Cs2RhBr5 (P4/mmm)

Cs2RhBr5 was built from Cs2RhCl5 (P4/mmm; itself a constructed crystal) by replacing Cl by Br.

We optimised the atoms and lattice with plane-wave r2SCAN in VASP, keeping the symmetry. For comparison we relaxed it with PBEsol (GPAW) and the machine-learned potential SevenNet-0.

Computing times, on virtual CPUs of a shared Intel Xeon server
Method | k-points | One run
r2SCAN (VASP) | 5×5×8 | not given
PBEsol (GPAW) | 5×5×8 | 2.3 min on 4 CPUs
SCAN+rVV10 (VASP) | 5×5×8 | not given
HSE06 (VASP) | 4×4×6 | not given
SevenNet-0 | n/a | under 1 s on 1 CPU
PBEsol+DMFT (w2dynamics) | 8×4×4 | not given
One run is the wall time to compute the 8-atom cell from scratch, at fixed geometry with those k-points, plus any analysis of its bands, orbitals and charges, which differs between methods. HSE06 (VASP) takes its exact exchange from every second k-point along each axis. DMFT's k-points and times are for primitive cells, which can have fewer atoms, and one run covers its bands and all the iterations of its loop.

A machine-learned potential finds that this structure, once disturbed, distorts and gains at least 10 meV per atom. In a related crystal, the density of states at E_F still moved on a denser k-mesh. The formation energy's elemental references include the Br2 molecule. The density of states is a broadened average over interpolated bands, and can be 20% or more from the value at the Fermi level itself.

The crystal is tetragonal (P4/mmm). Its primitive cell in JSON:
{"lattice_angstrom": [[7.6581, 0.0, 0.0], [0.0, 7.6581, 0.0], [0.0, 0.0, 5.1626]], "species": ["Br", "Br", "Br", "Br", "Br", "Rh", "Cs", "Cs"], "fractional": [[0.0, 0.0, 0.5], [0.2312, 0.2312, 0.0], [0.7688, 0.7688, 0.0], [0.7688, 0.2312, 0.0], [0.2312, 0.7688, 0.0], [0.0, 0.0, 0.0], [0.0, 0.5, 0.5], [0.5, 0.0, 0.5]]}

Method | Formation energy (eV/atom) | Volume per atom (Å³) | Bulk modulus (GPa) | Density of states at E_F (states/eV per atom)
r2SCAN | −1.399 | 37.85 | n/a | 1.09
PBEsol | −1.246 | 35.99 | n/a | 1.06
SevenNet-0 | −1.257 | 39.74 | 9 | n/a

It has no band gap in r2SCAN, and the states at the Fermi level are mainly Rh d and Br p. Dynamical mean-field theory (PBEsol+DMFT in w2dynamics; U = 4.5 eV and J = 0.67 eV on Rh d; a static U of 3 eV on Br p) describes the paramagnet at 600 K. Such results depend on U and J, and some true Mott insulators stay metals. The paramagnet is a Fermi liquid. It has a mass enhancement of 1.3 and no large unscreened d moment.

At 0 K, SevenNet-0 finds it unstable, with imaginary vibration at the zone centre (down to 61i cm⁻¹).